Relaxed structures from a DFT study of the reaction Si-O + HBr → Si-Br + H-O of one molecule with one Si-O bond in phosphosilicate glass with one P to eight Si (modelled as Si32P4O74)

They can include metastable forms, forms that only their symmetry keeps from distorting, and reference structures, such as a clean host or a free molecule. Many lattices were held, and may come from another functional. Learned potentials proposed many of the starting structures, and made any amorphous part.

A cell of the film with the gas or its products, at a minimum along the reaction's path (1 Br, 1 H, 74 O, 4 P and 32 Si atoms), relaxed in r2SCAN+rVV10:
112
Lattice="12.1253 0.0608 -0.2685 0.059 11.2453 0.1404 -0.2671 0.1407 11.6367" pbc="T T T"
O 10.014 8.358 -0.014
Si 10.986 7.091 0.075
Si 6.44 8.186 0.128
O 10.687 3.45 0.164
O 2.243 3.79 0.199
O 5.011 8.874 0.346
Si 9.145 9.677 0.387
O 5.49 0.228 0.521
O 7.208 2.148 0.596
O 7.613 9.203 0.554
Si 3.525 3.08 0.863
Si 4.467 10.296 0.85
O 6.415 6.894 1.115
O 0.993 0.166 1.223
O 11.082 6.579 1.628
O 2.984 1.822 1.72
O 9.611 10.374 1.741
O 4.291 4.138 1.803
Si 7.652 2.374 2.133
O 8.561 3.716 2.205
Si 1.648 1.144 2.341
O 4.147 10.142 2.422
O 1.749 6.631 2.71
Si 6.083 6.888 2.709
O 8.495 1.17 2.804
O 0.559 2.245 2.771
O 6.266 2.706 2.948
Si 5.274 3.983 3.066
P 10.604 6.906 3.081
O 4.671 7.616 3.115
O 6.109 5.359 3.223
Si 9.265 10.96 3.195
O 9.482 5.88 3.398
O 10.232 8.278 3.355
Si 9.305 4.253 3.516
O 7.257 7.711 3.455
O 2.102 0.375 3.657
O 10.791 3.693 3.65
Si 4.388 9.13 3.664
O 1.206 4.446 3.94
P 1.214 5.997 3.894
Si 0.18 3.159 4.025
O 11.828 6.425 3.981
O 10.657 11.007 4.028
O 8.21 10.128 4.076
O 4.318 3.785 4.353
Si 7.232 8.945 4.507
O 5.724 9.559 4.486
O 3.101 9.32 4.636
O 8.413 3.806 4.788
Si 2.299 10.669 5.072
O 1.968 6.445 5.215
O 0.365 2.399 5.426
Si 11.334 10.614 5.446
O 0.815 10.325 5.598
Si 4.569 3.958 5.928
O 3.115 0.215 6.05
O 7.62 8.363 5.964
O 10.935 0.654 6.238
O 6.131 4.248 6.176
Si 7.749 4.311 6.175
O 10.771 9.303 6.226
O 8.351 5.803 6.314
Si 11.77 2.002 6.53
O 3.744 5.271 6.473
P 2.235 5.676 6.586
O 3.921 2.691 6.655
O 1.272 4.621 6.855
Si 8.038 7.218 7.018
Si 3.883 1.148 7.106
O 10.768 3.079 7.203
Br 4.76 8.869 7.324
O 5.415 0.732 7.396
O 8.181 3.355 7.403
O 2.269 6.847 7.603
O 0.772 1.523 7.848
O 9.34 7.754 7.816
Si 10.467 8.919 7.771
O 6.815 6.822 8.015
Si 9.513 2.979 8.223
O 10.003 10.242 8.546
O 3.16 1.045 8.572
O 11.778 8.412 8.588
O 7.536 10.97 8.716
Si 6.015 0.329 8.846
O 9.41 1.529 8.9
Si 5.649 7.547 8.851
Si 1.795 1.784 9.037
Si 2.734 6.942 9.181
O 2.044 3.349 9.275
O 4.328 6.713 9.302
Si 9.019 11.247 9.296
O 9.664 4.106 9.396
O 5.163 10.466 9.743
H 4.203 10.552 9.653
O 2.105 8.312 9.768
O 6.126 1.585 9.874
O 2.042 5.799 10.03
O 6.395 7.952 10.216
Si 0.545 8.552 10.193
O -0.147 4.465 10.297
O 1.221 1.218 10.428
Si 1.469 4.365 10.377
P 10.538 4.457 10.642
O 0.429 10.028 10.832
O 10.123 5.961 10.874
O 9.034 10.931 10.872
O 0.034 7.519 11.348
Si 5.658 1.739 11.416
O 4.349 2.709 11.414
Si 1.326 11.17 11.529
O 2.868 10.715 11.624

A cell of the film after the reaction (1 Br, 1 H, 74 O, 4 P and 32 Si atoms), relaxed in r2SCAN+rVV10:
112
Lattice="12.1253 0.0608 -0.2685 0.059 11.2453 0.1404 -0.2671 0.1407 11.6367" pbc="T T T"
O 10.008 8.35 -0.017
O 10.653 3.435 0.149
Si 10.989 7.089 0.071
Si 6.438 8.179 0.134
O 2.27 3.833 0.184
O 5.008 8.867 0.346
Si 9.143 9.671 0.385
O 5.483 0.226 0.521
O 7.21 2.141 0.6
O 7.61 9.199 0.559
Si 3.528 3.095 0.86
Si 4.466 10.289 0.852
O 6.415 6.889 1.124
O 0.993 0.159 1.232
O 11.086 6.575 1.623
O 2.962 1.843 1.708
O 9.612 10.371 1.736
O 4.299 4.139 1.811
Si 7.657 2.371 2.136
O 8.568 3.712 2.21
Si 1.644 1.147 2.343
O 4.152 10.138 2.424
O 1.754 6.601 2.685
Si 6.084 6.883 2.718
O 8.5 1.166 2.805
O 0.542 2.232 2.785
O 6.272 2.702 2.954
Si 5.278 3.978 3.075
P 10.611 6.902 3.076
O 4.674 7.613 3.123
O 6.112 5.356 3.235
Si 9.269 10.956 3.191
O 9.49 5.876 3.397
O 10.24 8.274 3.351
Si 9.306 4.251 3.524
O 7.26 7.706 3.463
O 2.119 0.383 3.656
O 10.789 3.686 3.677
Si 4.393 9.129 3.667
O 1.209 4.434 3.943
P 1.222 5.985 3.879
Si 0.179 3.151 4.04
O 11.839 6.422 3.971
O 10.661 11.002 4.022
O 8.215 10.123 4.074
O 4.32 3.776 4.359
Si 7.236 8.943 4.51
O 5.73 9.56 4.487
O 3.106 9.323 4.639
O 8.403 3.813 4.79
Si 2.304 10.673 5.071
O 1.982 6.445 5.192
O 0.381 2.396 5.442
Si 11.338 10.608 5.44
O 0.818 10.323 5.588
Si 4.565 3.959 5.934
O 7.623 8.366 5.968
O 3.112 0.216 6.055
O 10.94 0.647 6.233
O 6.125 4.253 6.184
Si 7.743 4.314 6.179
O 10.774 9.298 6.221
O 8.348 5.805 6.321
Si 11.77 1.994 6.537
O 3.738 5.272 6.474
P 2.234 5.694 6.576
O 3.916 2.694 6.665
O 1.258 4.655 6.858
Si 8.037 7.22 7.023
Si 3.879 1.149 7.111
O 10.76 3.072 7.194
Br 4.768 8.876 7.323
O 5.41 0.731 7.4
O 8.174 3.35 7.402
O 2.278 6.881 7.575
O 9.338 7.758 7.821
Si 10.466 8.922 7.768
O 0.758 1.518 7.872
O 6.811 6.824 8.018
Si 9.509 2.979 8.219
O 10.005 10.25 8.538
O 3.155 1.042 8.576
O 11.776 8.416 8.587
O 7.537 10.974 8.709
Si 6.015 0.327 8.847
O 9.408 1.533 8.907
Si 5.644 7.548 8.855
Si 1.795 1.785 9.047
Si 2.724 6.962 9.16
O 2.052 3.352 9.27
O 4.316 6.722 9.301
Si 9.018 11.248 9.293
O 9.666 4.117 9.379
H 4.208 10.535 9.657
O 5.169 10.459 9.745
O 2.103 8.33 9.76
O 6.125 1.581 9.878
O 2.003 5.817 9.982
O 6.393 7.942 10.222
Si 0.543 8.563 10.191
O -0.146 4.437 10.306
O 1.234 1.232 10.449
Si 1.471 4.375 10.362
P 10.532 4.449 10.635
O 0.423 10.042 10.824
O 10.137 5.957 10.87
O 9.03 10.922 10.867
O 0.036 7.532 11.348
Si 5.658 1.737 11.42
O 4.354 2.712 11.418
Si 1.326 11.172 11.535
O 2.864 10.702 11.628

A cell of the film with the gas or its products, at a minimum along the reaction's path (1 Br, 1 H, 74 O, 4 P and 32 Si atoms), relaxed in r2SCAN+rVV10:
112
Lattice="12.1253 0.0608 -0.2685 0.059 11.2453 0.1404 -0.2671 0.1407 11.6367" pbc="T T T"
O 11.153 3.572 0.019
O 2.446 3.999 0.014
Si 11.041 7.211 0.027
O 3.085 10.442 0.115
Si 6.474 8.013 0.293
O 5.049 8.762 0.277
Si 9.106 9.678 0.28
O 7.14 2.04 0.536
O 5.474 0.049 0.604
O 7.659 9.046 0.648
Si 3.507 3.08 0.794
Si 4.444 10.12 0.904
O 0.922 0.126 1.248
O 6.347 6.776 1.313
O 11.06 6.771 1.591
O 9.685 10.397 1.583
O 2.751 1.958 1.665
O 4.342 4.029 1.796
Si 7.622 2.33 2.064
O 8.508 3.691 2.223
Si 1.552 1.132 2.353
O 1.711 6.488 2.538
O 4.199 9.912 2.475
O 8.546 1.172 2.683
O 0.382 2.089 2.897
O 6.262 2.577 2.942
Si 6.008 6.734 2.9
Si 9.213 10.925 3.033
Si 5.241 3.824 3.11
P 10.585 6.951 3.058
O 9.512 5.859 3.281
O 4.599 7.449 3.315
O 6.05 5.202 3.367
O 10.149 8.278 3.44
Si 9.249 4.263 3.536
O 2.204 0.349 3.588
O 7.193 7.548 3.624
O 7.975 10.105 3.642
O 10.695 3.618 3.79
P 1.192 5.931 3.766
Si 4.356 8.994 3.794
O 1.111 4.386 3.866
O 11.842 6.457 3.902
O 10.485 10.929 4.018
Si 0.101 3.107 4.095
O 4.28 3.586 4.389
Si 7.229 8.947 4.436
O 5.678 9.415 4.645
O 3.046 9.272 4.702
O 8.343 4.051 4.849
O 2.027 6.386 5.031
Si 2.248 10.654 5.028
O 0.723 10.333 5.42
Si 11.264 10.617 5.391
O 0.458 2.437 5.514
O 7.957 8.642 5.83
Si 4.519 3.857 5.962
O 2.951 0.189 6.08
O 10.927 0.691 6.151
O 6.068 4.197 6.222
Si 7.663 4.463 6.26
O 10.777 9.34 6.258
O 3.651 5.171 6.441
P 2.201 5.759 6.487
O 8.016 6.019 6.511
Si 11.789 1.986 6.561
O 3.963 2.581 6.745
O 1.126 4.858 6.868
Si 7.999 7.551 7.009
Si 3.804 1.027 7.146
O 10.79 3.104 7.146
O 5.27 0.403 7.353
O 8.252 3.52 7.438
O 2.352 7.047 7.352
Si 10.467 9.022 7.809
O 6.659 7.773 7.858
O 9.303 7.901 7.896
O 0.67 1.452 7.981
Si 9.59 3.099 8.224
O 7.693 11.25 8.357
O 3.106 0.975 8.61
O 11.73 8.424 8.615
O 10.121 10.392 8.581
Si 6.156 11.285 8.826
Si 2.809 7.213 8.932
O 4.349 7.574 8.916
O 9.482 1.681 8.991
Si 1.786 1.771 9.086
Si 5.792 8.216 9.109
O 2.047 3.352 9.161
Si 9.05 11.391 9.218
O 9.914 4.24 9.337
O 5.712 9.811 9.329
Br 6.038 4.485 9.636
O 2.508 5.843 9.69
O 2.033 8.41 9.66
O 5.927 1.123 9.882
O 0.101 4.886 10.141
Si 1.702 4.547 10.173
H 6.354 5.758 10.234
Si 0.526 8.648 10.173
O 6.476 7.564 10.442
P 10.831 4.633 10.531
O 1.34 1.289 10.554
O 8.739 10.918 10.737
O 10.234 6.055 10.848
O 0.402 10.142 10.76
Si 5.586 1.524 11.415
O 4.278 2.485 11.424
O 0.121 7.64 11.384
O 9.789 8.594 11.426
Si 1.332 11.181 11.57

A cell of the film with the gas or its products, at a minimum along the reaction's path (1 Br, 1 H, 74 O, 4 P and 32 Si atoms), relaxed in r2SCAN+rVV10:
112
Lattice="12.1253 0.0608 -0.2685 0.059 11.2453 0.1404 -0.2671 0.1407 11.6367" pbc="T T T"
O 10.084 8.411 -0.068
O 11.2 3.555 0.012
O 2.388 3.995 0.012
Si 11.027 7.127 0.106
O 3.096 10.408 0.137
Si 6.525 8.041 0.372
O 5.094 8.781 0.409
Si 9.149 9.664 0.374
O 5.46 0.119 0.592
O 7.113 2.141 0.619
Si 3.472 3.116 0.803
O 7.701 9.065 0.775
Si 4.467 10.166 0.936
O 0.966 0.092 1.336
O 6.435 6.81 1.414
O 11.011 6.596 1.649
O 9.722 10.469 1.634
O 2.739 1.979 1.681
O 4.29 4.08 1.804
Si 7.556 2.369 2.175
Si 1.56 1.154 2.414
O 8.446 3.707 2.448
O 4.203 10.028 2.516
O 1.712 6.408 2.57
O 8.452 1.17 2.763
O 0.353 2.086 2.945
O 6.163 2.595 3.007
Si 5.973 6.74 2.962
P 10.581 6.913 3.11
Si 9.149 10.932 3.067
Si 5.133 3.839 3.151
O 4.58 7.521 3.276
O 5.935 5.217 3.445
O 10.127 8.265 3.373
O 9.532 5.843 3.484
O 7.887 10.045 3.532
O 2.233 0.438 3.689
Si 9.196 4.254 3.774
P 1.184 5.905 3.818
Si 4.316 9.048 3.79
O 7.128 7.47 3.857
O 10.629 3.537 3.971
O 1.019 4.374 3.953
O 11.868 6.525 3.963
O 10.342 10.889 4.14
Si 0.052 3.065 4.18
O 4.101 3.581 4.37
Si 7.169 8.991 4.468
O 2.981 9.267 4.666
O 5.624 9.444 4.684
O 8.285 4.214 5.085
O 2.06 6.347 5.06
Si 2.216 10.651 5.062
H 7.803 6.383 5.285
O 0.67 10.341 5.374
Si 11.225 10.579 5.446
O 0.482 2.362 5.565
O 7.973 8.816 5.85
Si 4.405 3.745 5.951
O 5.993 3.898 6.104
O 10.919 0.643 6.228
O 7.748 6.24 6.265
O 10.835 9.267 6.32
O 2.988 11.278 6.337
O 3.651 5.108 6.492
P 2.22 5.744 6.53
Si 11.849 1.897 6.627
Si 7.48 4.367 6.571
O 3.773 2.491 6.705
O 1.117 4.882 6.924
Si 7.905 7.754 7.056
Si 3.772 0.959 7.204
O 10.945 3.039 7.296
O 5.292 0.465 7.395
O 8.375 3.243 7.356
O 2.415 7.042 7.374
O 9.282 7.823 7.871
O 6.615 8.117 7.89
Si 10.475 8.939 7.859
O 0.757 1.281 7.987
Si 9.663 2.985 8.27
O 7.678 11.217 8.446
O 10.081 10.298 8.607
O 3.155 0.929 8.709
Br 6.701 5.086 8.713
O 11.681 8.328 8.729
Si 6.139 11.353 8.901
Si 2.828 7.182 8.971
O 4.349 7.617 9.007
O 9.567 1.584 9.067
Si 1.795 1.687 9.142
O 1.982 3.28 9.18
Si 5.754 8.335 9.223
Si 9.055 11.324 9.276
O 9.892 4.182 9.353
O 5.588 9.931 9.464
O 2.544 5.768 9.659
O 1.997 8.328 9.724
O 5.984 1.242 9.919
O 0.079 4.9 10.105
Si 1.67 4.515 10.154
Si 0.506 8.566 10.272
P 10.826 4.611 10.522
O 6.511 7.685 10.498
O 1.31 1.222 10.602
O 8.771 10.853 10.793
O 10.211 6.024 10.851
O 0.393 10.062 10.866
Si 5.591 1.615 11.444
O 4.283 2.581 11.426
O 0.118 7.558 11.489
Si 1.33 11.127 11.642

A cell of the film with the gas or its products, at a minimum along the reaction's path (1 Br, 1 H, 74 O, 4 P and 32 Si atoms), relaxed in r2SCAN+rVV10:
112
Lattice="12.1253 0.0608 -0.2685 0.059 11.2453 0.1404 -0.2671 0.1407 11.6367" pbc="T T T"
O 2.42 4.09 0.049
O 11.219 3.493 0.074
Si 11.029 7.274 0.065
O 3.079 10.497 0.18
Si 9.095 9.656 0.267
Si 6.431 7.993 0.38
O 5.031 8.794 0.421
O 7.077 2.161 0.502
O 7.648 9.03 0.612
O 5.427 0.129 0.708
Si 3.439 3.142 0.846
Si 4.423 10.166 1
O 0.889 0.125 1.329
O 6.356 6.838 1.49
O 9.729 10.252 1.61
O 2.642 2.022 1.675
O 11.081 7.141 1.679
O 4.261 4.045 1.897
Si 7.589 2.337 2.04
O 8.506 3.655 2.297
Si 1.498 1.165 2.415
O 8.467 1.08 2.503
O 1.689 6.43 2.523
O 4.137 9.965 2.563
O 6.236 2.591 2.931
O 0.301 2.062 3.008
Si 9.156 10.869 2.994
O 9.553 5.856 3.119
Si 5.959 6.758 3.056
P 10.573 7.02 3.137
Si 5.201 3.817 3.179
O 4.547 7.498 3.425
O 5.97 5.207 3.459
O 7.918 10.009 3.542
O 2.226 0.424 3.633
Si 9.231 4.316 3.574
O 10.078 8.235 3.747
P 1.177 5.906 3.769
O 10.65 3.643 3.907
O 1.081 4.363 3.893
O 11.84 6.45 3.915
O 7.123 7.5 3.885
Si 4.307 9.052 3.882
O 10.383 10.961 4.029
Si 0.052 3.115 4.187
O 4.301 3.52 4.491
Si 7.181 8.991 4.521
O 5.638 9.487 4.706
O 2.999 9.341 4.794
O 8.316 4.261 4.896
O 2.032 6.362 5.021
Si 2.201 10.734 5.076
Br 7.313 1.244 5.448
O 0.654 10.442 5.399
Si 11.193 10.698 5.391
O 0.426 2.497 5.626
O 7.904 8.849 5.948
O 2.864 0.285 6.141
O 10.84 0.775 6.141
Si 4.527 3.865 6.053
O 6.025 4.393 6.314
Si 7.626 4.649 6.31
O 10.749 9.439 6.3
O 3.548 5.11 6.509
P 2.132 5.767 6.5
O 7.985 6.203 6.541
Si 11.697 2.039 6.635
H 7.519 0.559 6.7
O 4.099 2.567 6.886
O 1.003 4.932 6.877
Si 7.979 7.712 7.09
Si 3.755 1.031 7.243
O 10.693 3.156 7.22
O 2.307 7.071 7.339
O 5.12 0.225 7.511
O 8.193 3.777 7.555
Si 10.451 9.148 7.852
O 6.675 7.883 7.994
O 9.295 8.026 7.967
O 0.523 1.468 8.093
Si 9.498 3.21 8.299
O 7.579 11.179 8.484
O 11.729 8.554 8.627
O 10.082 10.528 8.608
O 2.994 1.022 8.672
Si 2.772 7.233 8.915
O 4.32 7.55 8.873
O 9.269 1.771 9.003
Si 6.032 11.205 8.984
Si 8.912 0.207 9.146
Si 1.674 1.801 9.159
O 1.933 3.384 9.204
Si 5.742 8.167 9.24
O 9.875 4.277 9.471
O 5.643 9.756 9.564
O 2.463 5.862 9.671
O 2.027 8.437 9.668
O 5.825 1.127 9.95
Si 1.645 4.599 10.21
O 0.051 4.959 10.218
Si 0.525 8.693 10.194
O 1.28 1.329 10.644
O 6.324 7.445 10.564
P 10.828 4.625 10.653
O 0.408 10.163 10.831
O 8.725 10.992 10.815
O 10.222 6.005 11.103
O 9.757 8.605 11.3
O 0.097 7.644 11.361
Si 5.509 1.582 11.471
O 4.227 2.578 11.462
Si 1.314 11.213 11.651

A cell of the film with the gas or its products, at a minimum along the reaction's path (1 Br, 1 H, 74 O, 4 P and 32 Si atoms), relaxed in r2SCAN+rVV10:
112
Lattice="12.1253 0.0608 -0.2685 0.059 11.2453 0.1404 -0.2671 0.1407 11.6367" pbc="T T T"
O 10.912 3.623 -0.108
O 4.598 2.328 0.038
Si 5.718 1.151 0.085
O 3.101 10.378 0.079
O 5.057 8.716 0.213
Si 9.027 9.731 0.211
O 2.474 3.954 0.277
Si 6.458 7.914 0.319
O 7.619 9.013 0.509
O 7.1 1.784 0.673
Si 4.339 9.931 0.99
Si 3.555 3.047 1.059
O 1.043 0.28 1.185
O 5.336 11.191 1.219
O 11.173 6.827 1.398
O 6.452 6.918 1.556
O 9.526 10.444 1.558
O 2.915 1.877 1.969
O 4.314 4.041 2.075
Si 7.568 2.215 2.177
O 8.46 3.571 2.221
O 3.865 9.419 2.425
Si 1.638 1.041 2.487
O 1.794 6.675 2.742
P 10.572 6.968 2.827
O 8.458 1.091 2.876
O 9.476 5.875 2.905
O 0.524 2.061 3.026
O 6.217 2.494 3.059
Si 6.17 6.647 3.102
Si 9.166 10.856 3.079
O 10.131 8.296 3.205
Si 5.332 3.83 3.299
O 6.348 5.077 3.303
Si 9.296 4.312 3.377
O 10.766 3.707 3.534
O 4.68 7.145 3.544
O 2.09 0.058 3.689
O 11.722 6.426 3.776
Si 4.276 8.7 3.803
O 8.037 9.969 3.793
O 1.161 4.472 3.874
P 1.144 6.025 3.859
O 7.266 7.429 3.987
O 10.487 10.968 3.998
Si 0.14 3.188 4.087
O 5.599 9.384 4.449
Si 7.149 8.928 4.597
O 4.544 3.85 4.714
O 8.589 4.263 4.828
O 3.033 8.944 4.789
Si 2.067 10.215 5.03
O 0.553 9.684 5.139
O 1.685 6.5 5.265
Si 11.28 10.44 5.288
Br 5.074 1.049 5.551
O 0.325 2.645 5.576
O 6.388 5.157 6.022
O 11.553 0.443 6.115
Si 4.898 4.567 6.128
Si 7.972 4.915 6.168
O 7.567 8.822 6.152
O 10.446 9.408 6.213
O 3.848 5.823 6.278
O 8.655 6.357 6.446
O 2.518 10.87 6.457
Si 11.768 1.966 6.561
P 2.31 5.819 6.556
O 10.368 2.688 6.917
O 1.711 4.535 6.866
Si 3.66 0.38 7.082
Si 8.036 7.662 7.178
O 8.194 3.924 7.442
O 4.719 3.709 7.474
O 2.135 6.945 7.614
H 5.397 3.071 7.722
Si 10.28 9.388 7.822
O 6.762 7.175 8.043
O 3.053 1.482 8.073
Si 9.454 3.188 8.143
O 0.497 1.946 8.185
O 9.133 8.304 8.174
O 4.649 10.715 8.177
O 7.215 0.243 8.317
O 9.855 10.847 8.372
O 11.65 8.91 8.517
O 4.342 7.584 8.895
Si 1.877 2.078 8.994
O 10.241 4.3 9.048
Si 8.66 0.384 9.063
O 9.017 1.962 9.093
Si 2.79 7.277 9.093
Si 5.933 10.881 9.14
Si 5.896 7.796 9.238
O 2.24 3.59 9.364
O 6.276 9.35 9.496
O 2.003 8.583 9.597
O 2.571 6.051 10.112
Si 0.493 8.901 10.066
O 5.571 0.628 10.248
O 1.692 1.332 10.425
P 10.845 4.7 10.434
O 0.213 4.965 10.364
Si 1.816 4.669 10.461
O 6.316 7.114 10.643
O 10.218 6.137 10.655
O 0.398 10.36 10.731
O 8.629 10.993 10.689
O 0.065 7.789 11.168
O 9.765 8.695 11.346
Si 10.752 7.443 11.483
Si 1.446 11.308 11.507

A cell of the film after the reaction (1 Br, 1 H, 74 O, 4 P and 32 Si atoms), relaxed in r2SCAN+rVV10:
112
Lattice="12.1253 0.0608 -0.2685 0.059 11.2453 0.1404 -0.2671 0.1407 11.6367" pbc="T T T"
O 10.886 3.612 -0.073
Si 11.008 7.29 -0.144
Si 5.728 1.155 0.101
O 4.589 2.315 0.076
O 3.134 10.364 0.074
Si 9.027 9.738 0.217
O 2.448 3.897 0.321
Si 6.478 7.907 0.331
O 5.056 8.674 0.283
O 7.613 9.034 0.506
O 7.104 1.796 0.69
Si 4.355 9.925 1.014
Si 3.565 3.038 1.109
O 1.093 0.321 1.167
O 5.364 11.178 1.222
O 11.187 6.816 1.407
O 6.533 6.895 1.555
O 9.522 10.467 1.556
O 2.947 1.887 2.057
O 4.328 4.068 2.083
Si 7.567 2.231 2.192
O 8.443 3.595 2.236
Si 1.65 1.041 2.51
O 3.845 9.466 2.456
O 1.812 6.707 2.825
P 10.57 6.976 2.828
O 8.468 1.114 2.892
O 9.466 5.894 2.909
O 0.523 2.047 3.052
O 6.214 2.509 3.072
Si 6.197 6.661 3.099
Si 9.166 10.873 3.08
O 10.14 8.312 3.187
Si 5.34 3.853 3.315
O 6.362 5.093 3.328
Si 9.286 4.332 3.388
O 10.754 3.713 3.508
O 4.699 7.173 3.494
O 11.705 6.429 3.793
Si 4.276 8.712 3.81
O 8.031 9.987 3.785
O 2.119 11.277 3.842
O 1.143 4.472 3.865
P 1.127 6.025 3.901
O 7.274 7.448 4.001
O 10.492 10.964 3.994
Si 0.12 3.192 4.087
O 5.598 9.392 4.462
Si 7.151 8.949 4.603
O 4.548 3.884 4.724
O 3.038 8.934 4.816
O 8.607 4.297 4.851
Si 2.057 10.198 5.051
O 0.546 9.653 5.161
O 1.611 6.449 5.348
Si 11.279 10.433 5.287
Br 5.015 1.046 5.466
O 0.273 2.695 5.597
O 6.403 5.189 6.048
O 11.57 0.445 6.094
Si 4.913 4.614 6.131
Si 7.984 4.949 6.193
O 3.906 5.94 6.212
O 7.575 8.861 6.155
O 10.431 9.422 6.221
P 2.391 5.773 6.55
O 8.66 6.399 6.461
O 2.492 10.88 6.475
Si 11.734 1.965 6.561
O 1.993 4.394 6.791
O 10.327 2.652 6.938
Si 3.647 0.435 7.038
Si 8.03 7.702 7.187
O 4.813 3.736 7.463
O 8.219 3.979 7.47
H 3.998 3.254 7.673
O 2.116 6.796 7.685
Si 10.271 9.418 7.831
O 3.041 1.622 7.965
O 6.744 7.226 8.037
O 0.468 1.95 8.187
Si 9.436 3.19 8.167
O 9.113 8.35 8.197
O 4.61 10.813 8.188
O 7.213 0.213 8.312
O 9.866 10.887 8.369
O 11.64 8.931 8.523
O 4.324 7.536 8.914
Si 1.855 2.089 8.971
Si 8.647 0.392 9.064
O 8.976 1.974 9.117
O 10.271 4.271 9.071
Si 2.78 7.219 9.137
Si 5.908 10.919 9.14
Si 5.872 7.811 9.244
O 2.207 3.598 9.383
O 6.179 9.377 9.509
O 1.987 8.539 9.588
Si 0.487 8.887 10.069
O 2.575 6.03 10.206
O 5.582 0.66 10.257
O 1.743 1.281 10.366
O 0.205 4.959 10.427
Si 1.802 4.652 10.521
P 10.83 4.684 10.468
O 6.329 7.132 10.639
O 10.197 6.122 10.675
O 8.637 10.986 10.683
O 0.421 10.339 10.755
O 0.048 7.771 11.161
O 9.761 8.688 11.372
Si 1.483 11.295 11.498
